Relaxed surfaces of NbBiZr2O8 (P-1)

Miller indices refer to the conventional cell with roughly a = 5.2 Å, b = 7.5 Å, c = 7.6 Å, alpha = 93.3°, beta = 87.9°, gamma = 96.4°. A slab's termination, or an adsorbate's site, needn't be the most stable one. Unless it was free, the lattice is the bulk crystal's, which may come from another functional.

A (01-1) slab (4 Bi, 4 Nb, 32 O and 8 Zr atoms), relaxed in r2SCAN+rVV10:
48
Lattice="5.2406 0 0 0.6453 10.4004 0 0 0 25.6469" pbc="T T F"
O 2.078 7.947 7.091
O 2.825 3.897 7.814
O 4.873 6.589 7.81
O 0.334 1.666 7.867
Nb 1.11 7.575 8.453
Bi 4.117 0.423 8.7
Zr 1.49 2.889 8.859
Zr 3.801 5.26 8.876
O 0.9 9.306 9.379
O 2.164 6.381 9.493
O 5.412 4.208 9.564
O 2.346 1.421 10.026
O 2.789 3.973 10.49
O 4.736 6.676 10.52
O 3.366 9.119 10.506
O 4.875 1.208 10.603
Zr 1.85 10.277 11.202
Bi 1.174 5.25 11.408
Zr 3.486 2.417 11.677
Nb 4.124 7.907 11.785
O 5.718 9.079 12.198
O 5.011 3.66 12.368
O 2.632 6.877 12.474
O 1.945 1.276 12.572
O 2.978 9.276 13.075
O 2.291 3.675 13.173
O 5.152 6.892 13.279
O 4.445 1.472 13.449
Nb 0.799 2.645 13.862
Zr 1.437 8.135 13.97
Bi 3.749 5.302 14.239
Zr 3.073 0.275 14.445
O 5.289 9.343 15.044
O 1.557 1.433 15.141
O 5.427 3.876 15.127
O 2.134 6.579 15.157
O 2.577 9.131 15.62
O 4.752 6.344 16.083
O 2.759 4.171 16.154
O 4.023 1.245 16.268
Zr 1.122 5.292 16.771
Zr 3.433 7.663 16.788
Bi 0.806 10.129 16.947
Nb 3.813 2.977 17.194
O 5.291 3.963 17.837
O 2.098 6.654 17.833
O 4.589 8.886 17.78
O 2.845 2.605 18.556

A (01-1) slab with CO added as an adsorbate (8 Bi, 1 C, 8 Nb, 65 O and 16 Zr atoms), relaxed in r2SCAN+rVV10 with the first 48 atoms held:
98
Lattice="-10.4812 0 0 4.5953 -10.4004 0 0 0 25.6469" pbc="T T F"
O -9.048 -2.453 5.841
O -3.808 -2.453 5.841
O -5.552 -8.734 6.617
O -0.311 -8.734 6.617
O -3.061 -6.503 6.564
O 2.18 -6.503 6.564
O -6.254 -3.812 6.56
O -1.013 -3.812 6.56
Nb -4.776 -2.826 7.203
Nb 0.465 -2.826 7.203
Bi -1.769 -9.977 7.45
Bi 3.472 -9.977 7.45
Zr -4.396 -7.512 7.609
Zr 0.845 -7.512 7.609
Zr -7.326 -5.14 7.626
Zr -2.085 -5.14 7.626
O -4.985 -1.094 8.129
O 0.255 -1.094 8.129
O -3.721 -4.02 8.243
O 1.519 -4.02 8.243
O -5.715 -6.193 8.314
O -0.474 -6.193 8.314
O -3.54 -8.98 8.776
O 1.701 -8.98 8.776
O -3.097 -6.428 9.24
O 2.143 -6.428 9.24
O -6.39 -3.725 9.27
O -1.15 -3.725 9.27
O -7.76 -1.281 9.256
O -2.52 -1.281 9.256
O -6.251 -9.192 9.353
O -1.011 -9.192 9.353
Zr -9.277 -0.124 9.952
Zr -4.036 -0.124 9.952
Bi -4.712 -5.15 10.158
Bi 0.529 -5.15 10.158
Zr -2.4 -7.984 10.427
Zr 2.841 -7.984 10.427
Nb -7.002 -2.494 10.535
Nb -1.762 -2.494 10.535
O -5.408 -1.321 10.948
O -0.167 -1.321 10.948
O -6.115 -6.741 11.118
O -0.875 -6.741 11.118
O -8.495 -3.523 11.224
O -3.254 -3.523 11.224
O -3.941 -9.125 11.322
O 1.3 -9.125 11.322
O -8.152 -1.124 11.816
O -2.909 -1.122 11.825
O -3.593 -6.727 11.925
O 1.645 -6.728 11.92
O -5.969 -3.51 12.019
O -0.737 -3.51 12.031
O -1.446 -8.927 12.197
O 3.794 -8.921 12.209
Nb 0.152 -7.759 12.607
Nb -5.089 -7.747 12.615
Zr -4.45 -2.262 12.716
Zr 0.793 -2.271 12.719
Bi -7.378 -5.107 12.988
Bi -2.128 -5.095 12.992
Zr -2.82 -10.128 13.187
Zr 2.419 -10.119 13.199
O -0.609 -1.061 13.789
O -5.831 -1.042 13.78
O -4.342 -8.977 13.892
O 0.888 -8.979 13.887
O -5.68 -6.516 13.886
O -0.453 -6.529 13.878
O -3.733 -3.811 13.902
O 1.479 -3.842 13.908
O -8.543 -1.288 14.349
O -3.307 -1.263 14.374
O -1.118 -4.072 14.85
O -6.366 -4.017 14.795
O 2.148 -6.262 14.89
O -3.141 -6.221 14.913
O -1.886 -9.159 15.022
O 3.343 -9.142 15.048
Zr 0.482 -5.161 15.521
Zr -4.758 -5.052 15.509
Zr -7.717 -2.755 15.536
Zr -2.415 -2.713 15.532
Bi -5.093 -0.281 15.69
Bi -10.316 -0.24 15.677
Nb -2.118 -7.437 15.948
Nb 3.18 -7.408 16.011
O -6.561 -1.522 16.518
O -1.283 -1.486 16.545
O -0.635 -6.465 16.589
O -5.896 -6.279 16.616
O 1.454 -3.799 16.585
O -3.773 -3.695 16.572
O -3.118 -7.81 17.296
O 2.096 -7.643 17.325
C -5.892 -8.613 17.984
O -5.632 -8.562 19.075

A (01-1) slab with CO added as an adsorbate (8 Bi, 1 C, 8 Nb, 65 O and 16 Zr atoms), relaxed in r2SCAN+rVV10 with the first 48 atoms held:
98
Lattice="-10.4812 0 0 4.5953 -10.4004 0 0 0 25.6469" pbc="T T F"
O -9.048 -2.453 5.841
O -3.808 -2.453 5.841
O -5.552 -8.734 6.617
O -0.311 -8.734 6.617
O -3.061 -6.503 6.564
O 2.18 -6.503 6.564
O -6.254 -3.812 6.56
O -1.013 -3.812 6.56
Nb -4.776 -2.826 7.203
Nb 0.465 -2.826 7.203
Bi -1.769 -9.977 7.45
Bi 3.472 -9.977 7.45
Zr -4.396 -7.512 7.609
Zr 0.845 -7.512 7.609
Zr -7.326 -5.14 7.626
Zr -2.085 -5.14 7.626
O -4.985 -1.094 8.129
O 0.255 -1.094 8.129
O -3.721 -4.02 8.243
O 1.519 -4.02 8.243
O -5.715 -6.193 8.314
O -0.474 -6.193 8.314
O -3.54 -8.98 8.776
O 1.701 -8.98 8.776
O -3.097 -6.428 9.24
O 2.143 -6.428 9.24
O -6.39 -3.725 9.27
O -1.15 -3.725 9.27
O -7.76 -1.281 9.256
O -2.52 -1.281 9.256
O -6.251 -9.192 9.353
O -1.011 -9.192 9.353
Zr -9.277 -0.124 9.952
Zr -4.036 -0.124 9.952
Bi -4.712 -5.15 10.158
Bi 0.529 -5.15 10.158
Zr -2.4 -7.984 10.427
Zr 2.841 -7.984 10.427
Nb -7.002 -2.494 10.535
Nb -1.762 -2.494 10.535
O -5.408 -1.321 10.948
O -0.167 -1.321 10.948
O -6.115 -6.741 11.118
O -0.875 -6.741 11.118
O -8.495 -3.523 11.224
O -3.254 -3.523 11.224
O -3.941 -9.125 11.322
O 1.3 -9.125 11.322
O -8.146 -1.132 11.848
O -2.908 -1.125 11.827
O -3.593 -6.725 11.922
O 1.644 -6.728 11.919
O -5.967 -3.507 12.026
O -0.733 -3.506 12.038
O -1.449 -8.925 12.194
O 3.798 -8.924 12.191
Nb 0.152 -7.757 12.603
Nb -5.092 -7.745 12.608
Zr -4.446 -2.264 12.72
Zr 0.791 -2.268 12.736
Bi -7.381 -5.079 13
Bi -2.138 -5.101 12.997
Zr -2.806 -10.122 13.198
Zr 2.427 -10.113 13.189
O -5.804 -1.023 13.764
O -0.579 -1.031 13.773
O -4.346 -8.971 13.887
O 0.874 -8.992 13.878
O -5.699 -6.508 13.868
O -0.474 -6.54 13.874
O -3.744 -3.813 13.917
O 1.483 -3.806 13.946
O -8.537 -1.267 14.431
O -3.281 -1.269 14.389
O 2.103 -6.267 14.849
O -1.122 -4.084 14.846
O -6.396 -4.043 14.831
O -3.15 -6.237 14.912
O -1.902 -9.185 15.024
O 3.335 -9.127 14.991
Zr 0.465 -5.19 15.525
Zr -4.761 -5.071 15.52
Zr -2.404 -2.734 15.55
Zr -7.724 -2.761 15.61
Bi -5.03 -0.268 15.667
Bi -10.277 -0.203 15.653
Nb -2.128 -7.463 15.948
Nb 3.171 -7.405 15.93
O -6.369 -1.643 16.495
O -1.18 -1.546 16.509
O -0.633 -6.505 16.588
O -5.832 -6.413 16.573
O 1.53 -3.955 16.632
O -3.737 -3.749 16.592
O -3.101 -7.855 17.305
O 2.186 -7.756 17.289
C -8.773 -1.603 17.917
O -8.81 -1.594 19.04

A (01-1) slab with CO added as an adsorbate (8 Bi, 1 C, 8 Nb, 65 O and 16 Zr atoms), relaxed in r2SCAN+rVV10 with the first 48 atoms held:
98
Lattice="-10.4812 0 0 4.5953 -10.4004 0 0 0 25.6469" pbc="T T F"
O -9.048 -2.453 5.841
O -3.808 -2.453 5.841
O -5.552 -8.734 6.617
O -0.311 -8.734 6.617
O -3.061 -6.503 6.564
O 2.18 -6.503 6.564
O -6.254 -3.812 6.56
O -1.013 -3.812 6.56
Nb -4.776 -2.826 7.203
Nb 0.465 -2.826 7.203
Bi -1.769 -9.977 7.45
Bi 3.472 -9.977 7.45
Zr -4.396 -7.512 7.609
Zr 0.845 -7.512 7.609
Zr -7.326 -5.14 7.626
Zr -2.085 -5.14 7.626
O -4.985 -1.094 8.129
O 0.255 -1.094 8.129
O -3.721 -4.02 8.243
O 1.519 -4.02 8.243
O -5.715 -6.193 8.314
O -0.474 -6.193 8.314
O -3.54 -8.98 8.776
O 1.701 -8.98 8.776
O -3.097 -6.428 9.24
O 2.143 -6.428 9.24
O -6.39 -3.725 9.27
O -1.15 -3.725 9.27
O -7.76 -1.281 9.256
O -2.52 -1.281 9.256
O -6.251 -9.192 9.353
O -1.011 -9.192 9.353
Zr -9.277 -0.124 9.952
Zr -4.036 -0.124 9.952
Bi -4.712 -5.15 10.158
Bi 0.529 -5.15 10.158
Zr -2.4 -7.984 10.427
Zr 2.841 -7.984 10.427
Nb -7.002 -2.494 10.535
Nb -1.762 -2.494 10.535
O -5.408 -1.321 10.948
O -0.167 -1.321 10.948
O -6.115 -6.741 11.118
O -0.875 -6.741 11.118
O -8.495 -3.523 11.224
O -3.254 -3.523 11.224
O -3.941 -9.125 11.322
O 1.3 -9.125 11.322
O -8.152 -1.131 11.829
O -2.915 -1.126 11.828
O -3.596 -6.724 11.918
O 1.629 -6.697 11.951
O -5.971 -3.516 12.033
O -0.719 -3.508 12.01
O -1.47 -8.933 12.224
O 3.783 -8.928 12.194
Nb -5.086 -7.789 12.6
Nb 0.18 -7.808 12.586
Zr -4.44 -2.281 12.719
Zr 0.793 -2.284 12.708
Bi -2.14 -5.17 12.932
Bi -7.339 -5.108 12.987
Zr -2.82 -10.133 13.211
Zr 2.419 -10.133 13.196
O -5.856 -1.104 13.829
O -0.602 -1.075 13.795
O 0.858 -9.077 13.919
O -4.391 -9.021 13.882
O -5.693 -6.562 13.885
O -3.706 -3.864 13.871
O 1.548 -3.826 13.907
O -0.493 -6.742 14.096
O -8.549 -1.275 14.389
O -3.311 -1.318 14.38
O -3.047 -6.276 14.815
O -6.298 -4.094 14.842
O -1.046 -4.06 14.792
O -1.928 -9.181 15.047
O 3.362 -9.169 15.019
O 2.159 -6.216 14.982
Zr -4.674 -5.19 15.459
Zr -2.41 -2.797 15.506
Zr -7.537 -2.669 15.504
Zr 0.595 -4.979 15.56
Nb -1.62 -7.314 15.651
Bi -10.315 -0.307 15.675
Bi -5.002 -0.208 15.664
Nb 3.245 -7.444 15.946
O -1.274 -1.573 16.524
O -5.656 -6.584 16.584
O -3.68 -3.876 16.568
O 1.583 -3.625 16.587
O -6.414 -1.497 16.566
O -0.552 -6.218 16.72
O 2.333 -7.825 17.349
O -2.99 -7.738 17.501
C -3.605 -7.394 18.439
O -4.189 -7.092 19.383

A (01-1) slab (8 Bi, 8 Nb, 64 O and 16 Zr atoms), relaxed in HSE06+D4 with the first 48 atoms held:
96
Lattice="-10.4812 0 0 4.5953 -10.4004 0 0 0 25.6469" pbc="T T F"
O -9.048 -2.453 5.841
O -3.808 -2.453 5.841
O -5.552 -8.734 6.617
O -0.311 -8.734 6.617
O -3.061 -6.503 6.564
O 2.18 -6.503 6.564
O -6.254 -3.812 6.56
O -1.013 -3.812 6.56
Nb -4.776 -2.826 7.203
Nb 0.465 -2.826 7.203
Bi -1.769 -9.977 7.45
Bi 3.472 -9.977 7.45
Zr -4.396 -7.512 7.609
Zr 0.845 -7.512 7.609
Zr -7.326 -5.14 7.626
Zr -2.085 -5.14 7.626
O -4.985 -1.094 8.129
O 0.255 -1.094 8.129
O -3.721 -4.02 8.243
O 1.519 -4.02 8.243
O -5.715 -6.193 8.314
O -0.474 -6.193 8.314
O -3.54 -8.98 8.776
O 1.701 -8.98 8.776
O -3.097 -6.428 9.24
O 2.143 -6.428 9.24
O -6.39 -3.725 9.27
O -1.15 -3.725 9.27
O -7.76 -1.281 9.256
O -2.52 -1.281 9.256
O -6.251 -9.192 9.353
O -1.011 -9.192 9.353
Zr -9.277 -0.124 9.952
Zr -4.036 -0.124 9.952
Bi -4.712 -5.15 10.158
Bi 0.529 -5.15 10.158
Zr -2.4 -7.984 10.427
Zr 2.841 -7.984 10.427
Nb -7.002 -2.494 10.535
Nb -1.762 -2.494 10.535
O -5.408 -1.321 10.948
O -0.167 -1.321 10.948
O -6.115 -6.741 11.118
O -0.875 -6.741 11.118
O -8.495 -3.523 11.224
O -3.254 -3.523 11.224
O -3.941 -9.125 11.322
O 1.3 -9.125 11.322
O -8.156 -1.12 11.795
O -2.915 -1.12 11.795
O -3.602 -6.737 11.902
O 1.638 -6.737 11.902
O -5.988 -3.491 12.015
O -0.747 -3.491 12.015
O -1.455 -8.911 12.189
O 3.786 -8.911 12.189
Nb -5.091 -7.748 12.587
Nb 0.15 -7.748 12.587
Zr -4.451 -2.256 12.689
Zr 0.79 -2.256 12.689
Bi -7.384 -5.088 12.976
Bi -2.144 -5.088 12.976
Zr -2.83 -10.113 13.161
Zr 2.411 -10.113 13.161
O -5.84 -1.034 13.746
O -0.6 -1.034 13.746
O -5.684 -6.509 13.831
O -0.444 -6.509 13.831
O -4.336 -8.96 13.85
O 0.905 -8.96 13.85
O -3.766 -3.821 13.876
O 1.474 -3.821 13.876
O -8.554 -1.281 14.318
O -3.313 -1.281 14.318
O -6.398 -4.055 14.799
O -1.157 -4.055 14.799
O -3.136 -6.224 14.895
O 2.105 -6.224 14.895
O -1.883 -9.142 14.994
O 3.358 -9.142 14.994
Zr -4.782 -5.107 15.471
Zr 0.459 -5.107 15.471
Zr -7.725 -2.746 15.493
Zr -2.485 -2.746 15.493
Bi -5.126 -0.278 15.642
Bi 0.115 -0.278 15.642
Nb -2.089 -7.42 15.922
Nb 3.151 -7.42 15.922
O -5.851 -6.432 16.527
O -0.611 -6.432 16.527
O -3.815 -3.747 16.528
O 1.425 -3.747 16.528
O -6.574 -1.517 16.465
O -1.333 -1.517 16.465
O -3.027 -7.796 17.286
O 2.214 -7.796 17.286

A (01-1) slab with CO added as an adsorbate (8 Bi, 1 C, 8 Nb, 65 O and 16 Zr atoms), relaxed in HSE06+D4 with the first 48 atoms held:
98
Lattice="-10.4812 0 0 4.5953 -10.4004 0 0 0 25.6469" pbc="T T F"
O -9.048 -2.453 5.841
O -3.808 -2.453 5.841
O -5.552 -8.734 6.617
O -0.311 -8.734 6.617
O -3.061 -6.503 6.564
O 2.18 -6.503 6.564
O -6.254 -3.812 6.56
O -1.013 -3.812 6.56
Nb -4.776 -2.826 7.203
Nb 0.465 -2.826 7.203
Bi -1.769 -9.977 7.45
Bi 3.472 -9.977 7.45
Zr -4.396 -7.512 7.609
Zr 0.845 -7.512 7.609
Zr -7.326 -5.14 7.626
Zr -2.085 -5.14 7.626
O -4.985 -1.094 8.129
O 0.255 -1.094 8.129
O -3.721 -4.02 8.243
O 1.519 -4.02 8.243
O -5.715 -6.193 8.314
O -0.474 -6.193 8.314
O -3.54 -8.98 8.776
O 1.701 -8.98 8.776
O -3.097 -6.428 9.24
O 2.143 -6.428 9.24
O -6.39 -3.725 9.27
O -1.15 -3.725 9.27
O -7.76 -1.281 9.256
O -2.52 -1.281 9.256
O -6.251 -9.192 9.353
O -1.011 -9.192 9.353
Zr -9.277 -0.124 9.952
Zr -4.036 -0.124 9.952
Bi -4.712 -5.15 10.158
Bi 0.529 -5.15 10.158
Zr -2.4 -7.984 10.427
Zr 2.841 -7.984 10.427
Nb -7.002 -2.494 10.535
Nb -1.762 -2.494 10.535
O -5.408 -1.321 10.948
O -0.167 -1.321 10.948
O -6.115 -6.741 11.118
O -0.875 -6.741 11.118
O -8.495 -3.523 11.224
O -3.254 -3.523 11.224
O -3.941 -9.125 11.322
O 1.3 -9.125 11.322
O -8.16 -1.118 11.785
O -2.917 -1.119 11.794
O -3.602 -6.737 11.904
O 1.637 -6.737 11.9
O -5.985 -3.493 12.01
O -0.749 -3.495 12.016
O -1.458 -8.912 12.189
O 3.782 -8.907 12.198
Nb 0.149 -7.753 12.585
Nb -5.091 -7.745 12.59
Zr -4.451 -2.257 12.686
Zr 0.791 -2.26 12.687
Bi -7.385 -5.096 12.975
Bi -2.138 -5.086 12.979
Zr -2.836 -10.118 13.156
Zr 2.406 -10.114 13.165
O -5.838 -1.028 13.739
O -0.611 -1.04 13.74
O 0.892 -8.967 13.849
O -5.674 -6.507 13.838
O -0.44 -6.513 13.832
O -4.342 -8.966 13.852
O -3.758 -3.818 13.875
O 1.467 -3.838 13.876
O -8.547 -1.298 14.296
O -3.315 -1.281 14.318
O -1.149 -4.064 14.812
O -6.393 -4.034 14.781
O -3.143 -6.222 14.907
O 2.13 -6.246 14.885
O -1.894 -9.146 14.998
O 3.335 -9.143 15.021
Zr -4.781 -5.079 15.467
Zr 0.466 -5.135 15.469
Zr -7.738 -2.754 15.488
Zr -2.469 -2.735 15.491
Bi -5.136 -0.287 15.639
Bi 0.111 -0.268 15.637
Nb -2.107 -7.428 15.925
Nb 3.155 -7.416 15.965
O -0.627 -6.449 16.526
O -5.89 -6.342 16.549
O 1.425 -3.773 16.526
O -3.813 -3.721 16.524
O -6.599 -1.512 16.46
O -1.345 -1.495 16.478
O -3.052 -7.805 17.29
O 2.133 -7.689 17.296
C -5.819 -8.727 18.072
O -5.578 -8.609 19.157
